Trigonal Nb2IrGa3 from first principles

Nb2IrGa3 was derived from Hf2IrAl3 (R-3m; itself a constructed crystal) by replacing Al by Ga, then replacing Hf by Nb.

We optimised the atoms and lattice with plane-wave r2SCAN in our DFT code, keeping the symmetry. We then ran the hybrid HSE06 (our DFT code) and the hybrid HSEsol (our DFT code) on the result. For comparison we relaxed it with the machine-learned potential PET-OMat-S.

Computing times, on virtual CPUs of a shared Intel Xeon server
Method | k-points | One run
r2SCAN (our DFT code) | 10×10×10 | 2.7 min on 1 CPU
r2SCAN (GPAW) | 10×10×10 | not given
r2SCAN+SOC (our DFT code) | 10×10×10 | 4.9 min on 2 CPUs
OFR2 (VASP) | 10×10×10 | not given
HSE06 (our DFT code) | 8×8×8 | 1.9 min on 12 CPUs
HSEsol (our DFT code) | 8×8×8 | 60 s on 12 CPUs
PET-OMat-S | n/a | under 1 s on 1 CPU
PBEsol+DMFT (w2dynamics) | 10×10×10 | not given
One run is the wall time to compute the 6-atom cell from scratch, at fixed geometry with those k-points, plus any analysis of its bands, orbitals and charges, which differs between methods. DMFT's k-points and times are for primitive cells, which can have fewer atoms, and one run covers its bands and all the iterations of its loop.

HSE06 tends to make a metal's bands too wide and its moments too large, so a GGA is often nearer to measurement. HSEsol tends to make a metal's bands too wide and its moments too large, so a GGA is often nearer to measurement. HSEsol is HSE06's screened hybrid on PBEsol in place of PBE. The density of states is a broadened average over interpolated bands, and can be 20% or more from the value at the Fermi level itself.

data_Nb2IrGa3
_symmetry_space_group_name_H-M 'R-3m'
_symmetry_Int_Tables_number 166
_cell_length_a 5.129
_cell_length_b 5.129
_cell_length_c 12.166
_cell_angle_alpha 90
_cell_angle_beta 90
_cell_angle_gamma 120
loop_
_atom_site_label
_atom_site_fract_x
_atom_site_fract_y
_atom_site_fract_z
Ga1 0 0.5 0.5
Nb1 0 0 0.3784
Ir1 0 0 0

At 0 K, PET-OMat-S finds no imaginary vibration in a supercell of 48 atoms.

Property | Method and value
Formation energy (eV/atom) | r2SCAN gives −0.465, PET-OMat-S gives −0.364
Volume per atom (Å³) | r2SCAN gives 15.40, PET-OMat-S gives 15.87
Bulk modulus (GPa) | PET-OMat-S gives 162
Density of states at E_F (states/eV per atom) | r2SCAN gives 0.56, HSE06 gives 0.45, HSEsol gives 0.45

It has no band gap in r2SCAN, and the states at the Fermi level are mainly Nb d and Ir d. It has none in HSE06 or HSEsol either. Dynamical mean-field theory (PBEsol+DMFT in w2dynamics; U = 3 eV and J = 0.48 eV on Nb d) describes the paramagnet at 600 K. Such results depend on U and J. The paramagnet is a Fermi liquid. It has a mass enhancement of 1.1 and no large unscreened d moment.